Relaxed structures: Al0.6875Ga0.3125Sb/Al0.1875Ga0.8125Sb on AlSb(001)

Each layer is strained to the substrate's lattice, and an alloy is one quasirandom cell.

A superlattice of the two layers (Al22Ga26Sb48), relaxed in r2SCAN:
96
Lattice="8.7186 0 0 0 8.7186 0 0 0 36.6578" pbc="T T T"
Al -0.001 0 0.762
Ga 4.359 0 0.758
Al 0 4.359 0.76
Al 4.359 4.359 0.768
Sb 2.189 0.001 2.297
Sb 6.529 0.001 2.296
Sb 2.178 4.359 2.301
Sb 6.54 4.358 2.301
Al 2.184 2.181 3.839
Al 6.534 2.181 3.839
Al 2.184 6.538 3.837
Al 6.534 6.538 3.835
Sb 0 2.177 5.373
Sb 4.359 2.187 5.385
Sb 4.362 6.531 5.38
Sb 8.716 6.542 5.368
Al 0 4.363 6.908
Ga 4.362 4.362 6.916
Al 4.36 8.715 6.914
Al 8.717 8.716 6.912
Sb 6.539 0 8.449
Sb 2.188 4.366 8.44
Sb 6.532 4.36 8.446
Sb 2.179 8.711 8.443
Al 2.184 2.177 9.97
Ga 6.534 2.179 9.97
Ga 2.184 6.539 9.969
Ga 6.535 6.54 9.969
Sb 4.367 2.173 11.504
Sb 8.711 2.182 11.494
Sb 0 6.537 11.488
Sb 4.36 6.545 11.497
Al 4.363 4.36 13.031
Al 8.716 4.361 13.029
Ga 4.363 8.716 13.026
Al 8.716 8.717 13.025
Sb 2.187 0 14.56
Sb 2.181 4.359 14.564
Sb 6.538 4.362 14.57
Sb 6.531 8.716 14.565
Al 2.184 2.18 16.102
Al 6.535 2.18 16.104
Al 2.184 6.538 16.103
Al 6.535 6.539 16.108
Sb 0 2.184 17.637
Sb 4.359 2.18 17.647
Sb 0.001 6.535 17.638
Sb 4.358 6.539 17.648
Al 0 0 19.17
Ga 4.359 0 19.172
Ga 0 4.359 19.169
Ga 4.359 4.359 19.17
Sb 2.19 0 20.695
Sb 6.529 0 20.695
Sb 2.182 4.359 20.688
Sb 6.536 4.359 20.688
Ga 2.187 2.181 22.209
Ga 6.532 2.181 22.208
Ga 2.187 6.537 22.209
Ga 6.531 6.537 22.208
Sb 0 2.18 23.717
Sb 4.359 2.182 23.737
Sb 0 6.539 23.717
Sb 4.359 6.536 23.737
Al 0 0 25.248
Al 0 4.359 25.248
Ga 4.359 0 25.255
Ga 4.359 4.359 25.255
Sb 2.187 0 26.778
Sb 6.532 0 26.778
Sb 2.189 4.359 26.775
Sb 6.53 4.359 26.775
Ga 2.187 2.183 28.294
Ga 6.532 2.183 28.294
Ga 2.187 6.536 28.294
Ga 6.532 6.536 28.294
Sb 0 2.188 29.804
Sb 4.359 2.18 29.818
Sb 0 6.531 29.804
Sb 4.359 6.539 29.818
Al 0 0 31.329
Ga 4.359 0 31.333
Ga 0 4.359 31.329
Ga 4.359 4.359 31.332
Sb 2.181 4.359 32.849
Sb 6.537 4.359 32.849
Sb 2.188 0 32.853
Sb 6.531 0 32.853
Ga 2.184 2.179 34.368
Ga 6.535 2.179 34.368
Ga 2.184 6.54 34.368
Ga 6.535 6.54 34.368
Sb 0 2.179 35.885
Sb 4.359 2.176 35.893
Sb 0 6.54 35.885
Sb 4.359 6.543 35.894
